Relaxed structures from a DFT study of N on O's site in amorphous In-Ga oxide (In:Ga = 2:1)

They can include metastable forms and reference structures, such as a clean host or a free molecule. Learned potentials proposed many of the starting structures, and made any amorphous part.

A periodic cell (Ga24In48NO107, charge +1), relaxed in r2SCAN:
180
Lattice="13.2038 0 0 0 13.2038 0 0 0 13.2038" pbc="T T T"
In 4.05 5.535 0.024
O 8.549 7.494 0.018
O 10.971 2.953 0.122
In 7.331 9.129 0.094
In 2.419 1.434 0.171
O 0.097 5.534 0.22
In 7.662 5.457 0.286
In 5.466 2.491 0.394
O 8.799 0.703 0.53
O 9.962 5.474 0.555
Ga 4.689 10.82 0.579
In 12.308 10.164 0.714
O 2.901 10.294 0.7
O 5.736 4.471 0.751
Ga 1.853 11.805 1.026
O 8.257 3.512 1.128
Ga 12.248 2.131 1.194
In 10.344 7.429 1.207
O 12.217 8.178 1.188
In 10.225 12.601 1.182
Ga 2.834 8.567 1.321
O 3.593 2.584 1.516
O 6.162 0.9 1.569
O 6.709 6.532 1.929
O 2.599 0.048 1.976
In 0.077 6.499 2.011
O 0.48 11.172 2.023
O 3.714 5.313 2.11
O 10.933 10.89 2.213
O 11.639 0.655 2.297
In 9.966 4.206 2.265
O 7.284 9.323 2.259
O 5.06 11.155 2.366
O 1.468 8.04 2.507
O 4.116 8.352 2.63
In 7.941 1.181 2.682
O 11.875 3.185 2.728
Ga 5.615 5.204 2.666
O 11.394 5.962 2.709
Ga 2.807 3.726 2.788
O 8.74 12.456 2.757
In 4.754 13.124 2.834
O 9.558 8.215 3
In 8.99 10.398 2.99
Ga 7.839 7.449 3.056
O 1.398 2.487 3.224
O 1.399 5.204 3.234
O 9.387 2.421 3.51
O 8.752 5.671 3.483
In 12.396 12.081 3.492
Ga 2.011 0.821 3.649
O 6.604 3.912 3.591
In 3.032 6.776 3.629
In 5.509 9.549 3.713
Ga 11.028 1.673 3.911
O 6.279 0.674 4.217
O 4.869 6.005 4.243
In 0.808 9.184 4.197
In 0.079 3.856 4.272
O 3.745 3.38 4.395
O 3.521 0.191 4.517
In 10.564 6.548 4.543
O 7.009 8.074 4.623
O 0.755 13.139 4.645
O 12.523 10.48 4.749
O 11.185 0 4.875
In 5.64 2.566 4.867
Ga 7.962 4.561 4.872
O 12.322 7.93 4.957
O 2.383 10.252 5.044
O 9.659 10.418 4.971
O 6.674 10.947 4.988
O 12.02 2.473 5.34
O 1.95 7.58 5.254
O 12.124 5.261 5.382
Ga 11.199 9.351 5.55
Ga 5.639 6.918 5.619
O 4.736 8.557 5.615
Ga 6.81 12.691 5.619
O 9.531 5.023 5.806
O 8.415 0.366 5.922
O 7.457 3.031 5.92
O 9.774 7.948 6.022
In 7.942 9.492 5.973
O 1.319 4.445 6.098
O 7.057 5.783 6.135
In 2.469 12.13 6.067
In 0.368 6.532 6.181
In 3.351 4.191 6.294
In 9.958 12.185 6.308
In 12.707 0.684 6.377
Ga 3.115 9.047 6.361
In 11.047 3.981 6.816
O 4.897 2.835 6.88
O 4.589 5.783 6.937
Ga 8.315 1.87 7.153
O 11.221 10.215 7.192
O 5.951 13.08 7.246
O 3.027 0.575 7.339
In 8.74 6.557 7.33
O 3.361 10.652 7.371
O 8.488 11.069 7.355
O 0.745 12.346 7.357
O 10.068 2.33 7.561
Ga 4.682 1.14 7.729
O 0.546 1.919 7.703
In 6.196 4.474 7.78
O 11.284 12.992 7.791
Ga 0.927 3.685 7.875
O 2.682 7.992 7.852
O 7.825 8.475 7.862
O 13.17 7.228 8.041
O 12.562 4.481 8.203
O 10.101 5.308 8.354
O 2.61 4.237 8.458
In 12.554 11.285 8.501
O 7.487 3.082 8.574
In 9.722 9.629 8.574
O 8.306 0.599 8.698
In 3.782 6.407 8.779
In 7.234 11.963 8.85
In 1.571 0.489 8.917
O 7.434 5.826 8.908
Ga 1.267 8.045 9.11
O 5.771 10.433 9.062
Ga 3.947 10.689 9.073
In 10.365 1.159 9.304
In 11.796 6.139 9.335
O 4.882 1.678 9.515
Ga 6.845 8.919 9.455
O 0.608 9.743 9.47
O 5.332 7.694 9.648
O 10.423 7.928 9.566
O 5.022 4.853 9.682
O 3.144 12.314 9.805
In 8.865 4.523 9.877
O 11.133 10.608 9.921
O 8.268 10.379 9.985
In 7.096 1.732 10.099
O 0.197 12.436 10.238
O 1.823 2.083 10.324
In 3.566 3.341 10.297
O 2.465 7.053 10.296
O 12.109 1.579 10.461
O 9.224 2.607 10.63
Ga 6.399 6.208 10.552
O 3.281 9.855 10.594
O 13.06 7.194 10.694
O 6.53 12.897 10.677
O 7.641 7.862 10.82
In 12.195 9.059 10.898
O 13.01 4.406 11.01
O 10.176 13.055 10.953
In 4.447 0.063 11.095
Ga 0.228 2.626 11.131
O 10.313 5.822 11.065
In 1.623 11.078 11.094
Ga 9.455 7.573 11.234
Ga 12.024 13.123 11.438
O 7.519 4.951 11.476
In 4.123 8.207 11.477
In 9.694 11.036 11.461
In 1.25 5.963 11.715
O 2.8 4.523 11.923
O 4.046 1.876 12.093
O 5.383 6.638 12.105
O 10.43 8.966 12.144
O 6.929 1.86 12.19
O 0.355 9.924 12.284
In 11.538 4.837 12.501
O 2.178 12.577 12.587
In 8.994 2.487 12.682
O 5.368 9.419 12.843
O 11.339 11.739 12.798
In 7.108 12.912 12.838
O 5.061 12.393 12.949
O 12.864 0.603 13.027
N 0.389 1.946 13.024
O 8.211 11.079 13.021
O 2.828 7.375 13.111

A periodic cell (Ga24In48NO107, charge +1), relaxed in HSE06:
180
Lattice="13.2038 0 0 0 13.2038 0 0 0 13.2038" pbc="T T T"
In 4.033 5.535 0.04
O 10.964 2.954 0.066
O 8.543 7.508 0.068
In 7.343 9.133 0.099
In 2.395 1.458 0.168
O 0.087 5.57 0.181
In 7.654 5.482 0.294
In 5.443 2.499 0.403
O 8.789 0.687 0.499
O 9.993 5.481 0.557
Ga 4.717 10.834 0.602
O 2.928 10.323 0.748
O 5.724 4.475 0.763
In 12.348 10.201 0.757
Ga 1.891 11.839 1.046
O 8.267 3.563 1.112
O 12.198 8.201 1.102
Ga 12.211 2.147 1.172
In 10.345 7.425 1.207
In 10.227 12.6 1.156
Ga 2.835 8.588 1.348
O 3.523 2.674 1.447
O 6.117 0.968 1.645
O 6.72 6.532 1.95
O 2.631 0.086 1.991
In 0.077 6.521 1.971
O 0.484 11.253 2.008
O 3.728 5.343 2.128
O 10.94 10.917 2.209
O 11.624 0.665 2.268
In 9.949 4.228 2.269
O 7.299 9.345 2.263
O 5.075 11.168 2.39
O 1.442 8.058 2.513
In 7.926 1.13 2.696
O 11.855 3.204 2.701
Ga 5.614 5.225 2.688
O 11.415 6.013 2.714
O 4.087 8.381 2.68
O 8.726 12.429 2.705
Ga 2.802 3.743 2.799
In 4.758 13.117 2.886
O 9.566 8.23 2.988
In 9.014 10.393 2.988
Ga 7.853 7.468 3.051
O 1.391 5.19 3.191
O 1.417 2.484 3.274
O 9.381 2.381 3.453
O 8.784 5.684 3.496
In 12.396 12.081 3.499
O 6.622 3.975 3.637
In 3.029 6.775 3.635
Ga 2.002 0.808 3.673
In 5.527 9.549 3.717
Ga 11.02 1.664 3.886
In 0.076 3.85 4.247
O 6.264 0.68 4.263
O 4.861 6.026 4.268
In 0.803 9.127 4.266
O 3.783 3.382 4.386
O 3.488 0.129 4.539
In 10.58 6.548 4.562
O 7.007 8.085 4.608
O 12.495 10.428 4.676
O 0.729 13.137 4.651
In 5.689 2.601 4.876
Ga 7.974 4.624 4.92
O 11.175 13.197 4.859
O 12.312 7.91 5.022
O 9.641 10.424 4.971
O 6.653 10.951 5.017
O 2.331 10.225 5.131
O 12.012 2.459 5.311
O 1.932 7.523 5.251
O 12.139 5.233 5.362
Ga 11.179 9.347 5.548
Ga 5.654 6.926 5.637
O 4.753 8.565 5.633
Ga 6.798 12.688 5.654
O 9.559 5.066 5.827
O 8.406 0.361 5.942
O 7.494 3.055 5.929
O 9.759 7.966 6.028
In 7.926 9.494 5.968
O 1.351 4.428 6.079
In 2.475 12.117 6.11
O 7.082 5.823 6.185
In 0.365 6.484 6.196
In 3.379 4.191 6.286
In 9.955 12.188 6.3
In 12.699 0.681 6.372
Ga 3.154 9.063 6.398
In 11.044 3.962 6.804
O 4.918 2.835 6.874
O 4.598 5.774 6.958
Ga 8.321 1.877 7.161
O 11.228 10.238 7.17
O 8.495 11.072 7.348
O 5.951 13.083 7.278
O 3.038 0.563 7.373
In 8.803 6.613 7.44
O 3.395 10.66 7.409
O 0.747 12.345 7.37
O 10.081 2.308 7.557
Ga 4.688 1.154 7.744
O 0.542 1.909 7.692
Ga 0.938 3.673 7.844
In 6.212 4.502 7.799
O 2.694 7.979 7.842
O 7.736 8.487 7.823
O 11.291 12.977 7.774
O 13.169 7.233 8.034
O 12.59 4.516 8.141
O 2.613 4.212 8.447
O 10.096 5.197 8.366
In 9.724 9.636 8.532
In 12.565 11.266 8.5
O 7.474 3.083 8.583
O 8.302 0.608 8.707
In 3.788 6.41 8.795
In 1.568 0.494 8.918
O 7.447 5.827 8.944
In 7.253 11.962 8.854
Ga 1.275 8.051 9.075
O 5.787 10.45 9.109
Ga 3.971 10.707 9.112
In 10.36 1.139 9.295
In 11.762 6.14 9.283
O 10.159 7.763 9.293
Ga 6.832 8.912 9.44
O 4.88 1.696 9.53
O 0.64 9.735 9.491
O 5.014 4.859 9.683
O 5.31 7.697 9.668
O 3.164 12.323 9.842
In 8.852 4.494 9.894
O 8.299 10.377 9.95
O 11.178 10.484 9.891
In 7.091 1.737 10.105
O 0.212 12.411 10.232
O 1.809 2.079 10.324
In 3.551 3.345 10.289
O 2.421 7.049 10.278
O 12.103 1.549 10.439
O 9.194 2.579 10.65
Ga 6.389 6.211 10.57
O 3.297 9.86 10.622
O 12.977 7.167 10.688
O 6.531 12.911 10.665
O 7.609 7.879 10.837
O 10.22 12.968 10.88
O 12.997 4.373 11.012
O 10.306 5.82 11.032
In 12.301 9.075 10.979
In 4.461 0.085 11.119
Ga 0.205 2.596 11.133
Ga 9.434 7.546 11.094
In 1.664 11.107 11.111
In 9.723 10.971 11.425
Ga 12.031 13.093 11.412
O 7.526 4.973 11.493
In 4.128 8.215 11.509
In 1.219 5.93 11.66
O 2.807 4.553 11.899
O 10.419 8.89 11.976
O 4.03 1.878 12.103
O 5.355 6.627 12.107
O 6.905 1.852 12.201
O 0.405 9.974 12.326
In 11.528 4.855 12.48
O 2.213 12.595 12.605
In 8.965 2.501 12.7
O 11.318 11.687 12.787
In 7.142 12.891 12.781
O 5.381 9.422 12.877
O 12.858 0.566 12.994
N 0.349 1.88 13.017
O 8.226 11.058 12.965
O 5.115 12.393 12.953
O 2.856 7.407 13.137

A periodic cell (Ga24In48NO107, net moment 1 μB), relaxed in r2SCAN:
180
Lattice="13.2038 0 0 0 13.2038 0 0 0 13.2038" pbc="T T T"
O 12.165 0.434 0.048
In 4.057 5.533 0.029
O 8.442 7.464 0.078
In 7.261 9.087 0.1
In 2.447 1.461 0.22
O 10.964 3.026 0.157
O 0.087 5.574 0.153
In 7.659 5.436 0.297
In 5.53 2.476 0.407
O 8.888 0.633 0.466
O 9.942 5.477 0.492
Ga 4.691 10.842 0.576
O 5.746 4.465 0.748
O 2.904 10.328 0.709
In 12.414 10.152 0.847
Ga 12.289 2.041 1.09
O 8.267 3.468 1.138
In 10.312 7.45 1.071
O 12.207 8.147 1.077
Ga 1.878 11.82 1.139
In 10.479 12.656 1.091
Ga 2.83 8.587 1.306
O 6.239 0.853 1.548
O 3.696 2.531 1.578
O 6.675 6.543 1.942
O 2.637 0.066 2.045
In 0.073 6.501 1.968
O 3.739 5.302 2.114
In 10.04 4.191 2.204
O 0.57 11.124 2.184
O 7.287 9.358 2.262
O 11.042 10.942 2.269
O 5.06 11.179 2.361
O 11.764 0.65 2.491
O 1.443 8.063 2.479
In 8.043 1.157 2.627
O 11.396 5.965 2.646
O 4.092 8.37 2.638
O 11.93 3.171 2.668
Ga 5.619 5.221 2.699
O 8.883 12.473 2.684
Ga 2.869 3.707 2.798
O 9.583 8.245 2.912
In 9.056 10.429 2.926
In 4.795 13.153 2.851
Ga 7.86 7.473 3.006
O 1.419 5.217 3.183
O 1.475 2.492 3.273
O 8.775 5.703 3.443
O 9.44 2.425 3.506
O 6.639 3.957 3.614
In 3.017 6.78 3.618
In 12.422 12.105 3.597
Ga 2.066 0.833 3.731
In 5.517 9.56 3.697
Ga 11.084 1.69 3.93
O 6.338 0.689 4.201
In 0.098 3.865 4.205
In 0.829 9.209 4.194
O 4.845 6.013 4.276
O 3.823 3.373 4.391
In 10.577 6.57 4.487
O 3.585 0.188 4.57
O 7.006 8.074 4.579
O 12.572 10.496 4.835
O 0.823 13.152 4.751
In 5.721 2.574 4.872
Ga 8.004 4.619 4.868
O 12.311 7.943 4.912
O 9.669 10.428 4.939
O 11.217 0.021 4.997
O 6.665 10.964 4.975
O 2.403 10.261 5.07
O 1.937 7.584 5.241
O 12.079 2.492 5.346
O 12.154 5.269 5.305
Ga 11.203 9.361 5.541
Ga 5.674 6.938 5.622
O 4.75 8.571 5.627
Ga 6.823 12.697 5.614
O 9.581 5.067 5.778
O 8.429 0.361 5.931
O 7.515 3.068 5.939
In 7.943 9.487 5.917
O 9.775 7.974 6.005
O 1.377 4.443 6.056
O 7.102 5.816 6.144
In 2.458 12.134 6.114
In 0.356 6.524 6.173
In 3.409 4.221 6.257
In 9.974 12.174 6.34
Ga 3.127 9.05 6.374
In 12.706 0.693 6.451
In 11.072 3.962 6.759
O 4.932 2.84 6.875
O 4.627 5.795 6.95
Ga 8.362 1.864 7.151
O 11.208 10.252 7.178
O 5.952 13.086 7.239
O 8.473 11.059 7.326
O 3.023 0.581 7.39
In 8.828 6.602 7.416
O 3.335 10.647 7.418
O 0.745 12.345 7.449
O 10.13 2.283 7.545
Ga 4.689 1.153 7.721
O 0.525 1.939 7.772
Ga 0.969 3.698 7.83
In 6.249 4.487 7.756
O 2.65 7.975 7.838
O 7.697 8.47 7.775
O 11.298 12.96 7.87
O 13.107 7.328 7.991
O 12.642 4.598 8.054
O 10.116 5.145 8.328
O 2.638 4.245 8.451
In 9.698 9.602 8.505
O 7.51 3.065 8.578
In 12.542 11.251 8.571
O 8.333 0.579 8.69
In 3.763 6.39 8.771
In 7.233 11.948 8.831
O 7.463 5.813 8.918
In 1.559 0.491 8.973
Ga 1.226 8.066 9.093
O 5.747 10.444 9.083
Ga 3.927 10.7 9.116
O 10.088 7.689 9.201
In 10.399 1.128 9.329
In 11.775 6.131 9.26
Ga 6.8 8.892 9.398
O 4.907 1.683 9.514
O 5.288 7.684 9.635
O 0.637 9.763 9.552
O 5.039 4.848 9.673
In 8.864 4.456 9.861
O 8.255 10.326 9.923
O 11.129 10.392 9.91
O 3.129 12.329 9.878
In 7.136 1.704 10.098
In 3.586 3.342 10.302
O 2.43 7.061 10.277
O 0.162 12.406 10.333
O 1.844 2.079 10.353
Ga 6.39 6.177 10.546
O 12.127 1.576 10.553
O 9.244 2.547 10.633
O 13.009 7.209 10.636
O 3.286 9.873 10.643
O 6.557 12.882 10.665
O 7.584 7.837 10.795
O 12.998 4.419 10.925
O 10.202 12.923 10.906
O 10.316 5.778 10.979
Ga 9.4 7.471 11.007
In 4.5 0.108 11.079
In 12.289 9.089 11.091
Ga 0.263 2.645 11.188
In 1.648 11.108 11.179
In 9.648 10.906 11.43
O 7.531 4.929 11.471
In 4.106 8.191 11.473
Ga 11.981 13.099 11.502
In 1.231 5.95 11.657
O 2.817 4.551 11.896
O 10.383 8.708 11.989
O 4.069 1.891 12.114
O 5.375 6.627 12.092
O 6.959 1.829 12.188
O 0.493 9.881 12.415
In 11.539 4.843 12.454
In 9.034 2.456 12.692
O 11.245 11.335 12.738
O 2.006 12.643 12.703
In 7.142 12.878 12.848
O 5.304 9.395 12.872
O 8.121 10.996 12.94
O 5.05 12.407 12.928
N 0.593 2.398 13.126
O 2.835 7.375 13.117

A periodic cell (Ga24In48NO107, net moment 1 μB), relaxed in HSE06:
180
Lattice="13.2038 0 0 0 13.2038 0 0 0 13.2038" pbc="T T T"
In 4.063 5.545 0.032
O 8.333 7.491 0.037
O 10.959 3.045 0.053
In 2.42 1.474 0.22
O 0.128 5.638 0.166
In 7.211 9.144 0.163
In 7.621 5.484 0.27
In 5.466 2.481 0.417
O 8.848 0.658 0.495
O 10.139 5.645 0.602
Ga 4.667 10.876 0.583
O 5.74 4.461 0.748
O 2.889 10.354 0.733
In 10.249 7.676 0.825
In 12.417 10.168 0.886
Ga 12.215 1.986 1.005
O 8.35 3.652 1.054
In 10.417 12.607 1.095
O 12.166 8.178 1.2
Ga 1.87 11.85 1.158
Ga 2.846 8.605 1.311
O 3.607 2.613 1.535
O 6.184 0.907 1.609
In 0.052 6.542 1.974
O 6.712 6.524 1.975
O 2.617 0.108 2.052
O 3.753 5.333 2.112
In 10.063 4.236 2.192
O 0.566 11.148 2.187
O 7.298 9.373 2.287
O 11.054 10.938 2.332
O 5.053 11.193 2.369
O 11.714 0.574 2.453
O 1.452 8.081 2.478
O 11.868 3.055 2.58
O 4.099 8.396 2.647
O 8.807 12.372 2.626
In 8.005 1.043 2.691
Ga 5.619 5.224 2.707
Ga 2.819 3.747 2.822
O 9.609 8.222 2.794
O 11.682 5.638 2.948
In 4.759 13.145 2.89
Ga 7.926 7.427 3.02
In 9.101 10.366 2.954
O 1.44 5.232 3.197
O 1.429 2.549 3.336
O 9.397 2.362 3.433
O 8.857 5.7 3.476
O 6.653 3.979 3.627
In 3.033 6.795 3.6
In 12.41 12.092 3.611
Ga 2.021 0.883 3.744
In 5.554 9.554 3.687
Ga 11.059 1.665 3.871
In 13.129 3.988 4.083
O 6.309 0.667 4.239
In 0.852 9.212 4.207
O 4.847 6.031 4.274
O 3.847 3.39 4.375
O 3.534 0.204 4.567
In 10.652 6.5 4.556
O 7.051 8.066 4.573
O 0.798 13.154 4.745
O 12.58 10.472 4.835
In 5.733 2.585 4.862
Ga 8.025 4.607 4.879
O 12.356 7.927 4.935
O 11.204 0.015 4.995
O 9.674 10.393 4.964
O 6.656 10.948 5.005
O 2.407 10.271 5.094
O 1.983 7.611 5.222
O 12.029 2.516 5.274
O 12.189 5.267 5.516
Ga 5.696 6.933 5.614
O 4.794 8.578 5.63
Ga 11.225 9.334 5.557
Ga 6.813 12.676 5.646
O 9.595 5.015 5.802
O 8.422 0.336 5.939
O 7.517 3.045 5.926
In 7.943 9.484 5.923
O 9.811 7.93 5.984
O 1.416 4.522 6.1
O 7.117 5.806 6.138
In 2.448 12.132 6.12
In 3.423 4.229 6.238
In 0.449 6.548 6.175
In 9.978 12.167 6.345
In 12.701 0.717 6.41
Ga 3.171 9.064 6.376
In 11.089 3.928 6.812
O 4.932 2.837 6.859
O 4.645 5.786 6.949
Ga 8.345 1.851 7.149
O 11.22 10.232 7.192
O 8.484 11.055 7.333
O 5.964 13.086 7.266
O 3.063 0.529 7.407
In 8.854 6.58 7.406
O 3.354 10.652 7.429
O 0.739 12.347 7.447
O 10.105 2.268 7.554
Ga 4.703 1.163 7.728
O 0.617 1.927 7.656
Ga 0.993 3.705 7.807
In 6.247 4.486 7.757
O 2.664 7.973 7.823
O 7.725 8.463 7.759
O 11.303 12.961 7.851
O 13.181 7.206 8.033
O 12.608 4.408 8.216
O 10.126 5.142 8.345
O 2.657 4.249 8.462
In 9.707 9.598 8.506
O 7.484 3.044 8.569
In 12.54 11.259 8.569
O 8.32 0.568 8.702
In 3.766 6.386 8.762
In 7.235 11.943 8.84
In 1.572 0.501 8.934
O 7.48 5.788 8.892
Ga 1.249 8.066 9.09
O 5.756 10.442 9.098
Ga 3.931 10.71 9.129
O 10.132 7.684 9.159
In 10.368 1.119 9.309
In 11.822 6.059 9.284
Ga 6.798 8.877 9.366
O 4.898 1.702 9.521
O 0.625 9.752 9.541
O 5.282 7.687 9.626
O 5.047 4.861 9.664
In 8.863 4.435 9.852
O 8.273 10.328 9.911
O 11.128 10.382 9.927
O 3.131 12.332 9.903
In 7.126 1.709 10.108
O 1.827 2.101 10.303
In 3.574 3.364 10.286
O 2.438 7.071 10.27
O 0.171 12.418 10.318
O 12.125 1.616 10.479
Ga 6.393 6.178 10.525
O 9.193 2.522 10.637
O 3.271 9.876 10.646
O 12.997 7.202 10.663
O 7.606 7.804 10.708
O 6.546 12.903 10.664
Ga 9.407 7.429 10.905
O 10.251 12.906 10.88
O 13.019 4.458 10.976
O 10.309 5.742 10.976
In 4.497 0.131 11.077
Ga 0.257 2.681 11.137
In 12.29 9.081 11.073
In 1.642 11.121 11.187
In 9.626 10.931 11.412
Ga 12.009 13.184 11.427
O 7.543 4.952 11.454
In 4.114 8.198 11.467
In 1.254 5.974 11.664
O 2.841 4.582 11.881
O 10.395 8.599 11.973
O 4.035 1.887 12.115
O 5.376 6.632 12.08
O 6.923 1.842 12.211
O 0.428 9.936 12.405
In 11.569 4.9 12.484
In 9.007 2.474 12.701
O 1.981 12.651 12.716
In 7.12 12.906 12.849
O 5.269 9.413 12.895
O 8.052 11.013 12.876
O 11.066 11.189 12.861
O 5.046 12.428 12.929
N 0.554 2.346 13.074
O 2.863 7.404 13.116
O 12.079 0.373 13.201

A periodic cell (Ga24In48NO107, charge -1), relaxed in r2SCAN:
180
Lattice="13.2038 0 0 0 13.2038 0 0 0 13.2038" pbc="T T T"
O 12.101 0.352 0.049
N 0.702 2.574 0.02
In 4.046 5.544 0.054
O 13.191 5.815 0.103
In 7.221 9.101 0.104
In 2.4 1.457 0.236
O 10.992 3.013 0.181
O 8.343 7.458 0.22
In 7.616 5.428 0.311
In 5.609 2.443 0.415
O 9.916 5.466 0.425
O 8.909 0.618 0.454
Ga 4.667 10.878 0.602
O 2.889 10.334 0.712
O 5.691 4.438 0.776
In 12.389 10.16 0.886
Ga 12.407 2.003 1.019
In 10.277 7.441 1.018
O 8.245 3.47 1.107
Ga 1.821 11.797 1.135
In 10.482 12.638 1.106
O 12.122 8.211 1.251
Ga 2.842 8.605 1.321
O 6.335 0.787 1.509
O 3.94 2.189 1.792
O 6.565 6.53 1.959
In 0.007 6.574 2.002
O 2.489 0.056 2.05
In 10.059 4.174 2.153
O 3.631 5.134 2.15
O 0.568 11.074 2.242
O 7.236 9.387 2.273
O 11.053 10.957 2.346
O 4.995 11.255 2.385
O 11.83 0.647 2.491
O 1.437 8.14 2.46
O 11.319 5.936 2.617
In 8.066 1.117 2.652
O 11.956 3.165 2.673
Ga 5.566 5.2 2.738
O 4.09 8.348 2.657
O 8.881 12.438 2.681
In 4.727 0.085 2.773
Ga 3.078 3.476 2.833
O 9.533 8.24 2.899
In 9.059 10.399 2.931
Ga 7.8 7.478 2.964
O 1.535 2.556 3.296
O 1.222 5.5 3.353
O 8.712 5.713 3.408
O 9.46 2.416 3.467
O 6.6 3.943 3.631
In 2.938 6.781 3.62
In 12.397 12.116 3.632
Ga 2.009 0.829 3.732
In 5.479 9.604 3.704
Ga 11.139 1.731 3.885
In 0.849 9.313 4.139
O 6.321 0.683 4.182
In 0.096 3.923 4.185
O 4.762 6.006 4.284
In 10.531 6.592 4.444
O 3.553 0.224 4.546
O 3.87 3.329 4.491
O 6.977 8.07 4.571
Ga 7.98 4.637 4.84
O 12.29 7.979 4.829
O 0.788 13.182 4.78
In 5.756 2.543 4.935
O 9.674 10.433 4.949
O 12.601 10.54 4.915
O 11.194 0.059 5.007
O 2.44 10.327 5.045
O 6.656 10.957 4.989
O 12.102 2.519 5.338
O 12.112 5.3 5.32
O 1.942 7.705 5.258
Ga 11.215 9.374 5.538
Ga 5.637 6.949 5.604
O 4.741 8.592 5.641
Ga 6.799 12.694 5.599
O 9.553 5.082 5.74
O 8.405 0.358 5.925
O 7.546 3.069 5.936
In 7.937 9.475 5.908
O 9.764 7.982 5.997
O 1.368 4.476 6.072
O 7.064 5.812 6.132
In 0.353 6.58 6.067
In 2.46 12.166 6.122
In 3.396 4.222 6.311
In 9.963 12.185 6.338
Ga 3.101 9.069 6.366
In 12.689 0.716 6.463
In 11.053 3.975 6.725
O 4.952 2.858 6.932
O 4.611 5.815 6.964
Ga 8.37 1.859 7.152
O 11.206 10.245 7.193
O 5.947 13.101 7.238
O 8.466 11.059 7.323
O 3.03 0.599 7.403
In 8.812 6.597 7.386
O 3.318 10.663 7.424
O 10.139 2.28 7.53
O 0.741 12.359 7.465
Ga 4.69 1.165 7.754
O 0.549 1.944 7.761
Ga 0.948 3.715 7.841
In 6.242 4.506 7.776
O 7.697 8.471 7.781
O 13.121 7.29 7.933
O 2.652 8.009 7.868
O 11.29 12.959 7.879
O 12.585 4.522 8.095
O 10.085 5.147 8.288
O 2.622 4.256 8.466
In 9.687 9.601 8.495
O 7.512 3.067 8.578
In 12.534 11.251 8.583
O 8.347 0.574 8.692
In 3.757 6.42 8.785
In 7.217 11.951 8.822
O 7.463 5.826 8.923
In 1.554 0.508 8.987
Ga 1.191 8.053 9.092
O 5.74 10.437 9.077
Ga 3.917 10.702 9.12
In 11.78 6.114 9.215
O 10.103 7.683 9.162
In 10.43 1.159 9.33
Ga 6.805 8.892 9.41
O 4.91 1.696 9.546
O 0.619 9.765 9.558
O 5.038 4.866 9.676
O 5.302 7.69 9.665
In 8.863 4.449 9.85
O 8.247 10.326 9.918
O 11.107 10.364 9.934
O 3.131 12.336 9.883
In 7.146 1.695 10.092
In 3.586 3.359 10.317
O 2.437 7.081 10.3
O 0.157 12.411 10.33
O 1.879 2.072 10.377
O 12.175 1.637 10.571
O 9.261 2.545 10.627
Ga 6.389 6.18 10.563
O 13.033 7.229 10.553
O 3.283 9.876 10.651
O 6.539 12.882 10.658
O 7.614 7.831 10.812
O 13.037 4.419 10.946
O 10.336 5.734 10.924
Ga 9.428 7.425 10.934
O 10.254 12.927 10.889
In 4.476 0.132 11.101
In 12.266 9.068 11.118
In 1.634 11.095 11.181
Ga 0.345 2.652 11.339
In 9.625 10.94 11.415
O 7.526 4.93 11.473
In 4.098 8.193 11.492
Ga 12.019 13.182 11.478
In 1.223 5.948 11.653
O 2.852 4.605 11.872
O 10.4 8.55 12.029
O 5.389 6.635 12.122
O 6.994 1.824 12.169
O 4.076 1.912 12.181
In 11.559 4.827 12.444
O 0.457 9.884 12.436
In 9.073 2.439 12.693
O 1.992 12.605 12.696
O 11.108 11.198 12.82
O 5.265 9.418 12.895
O 8.072 10.987 12.899
O 5.031 12.428 12.935
In 7.14 12.877 12.862
O 2.86 7.371 13.153
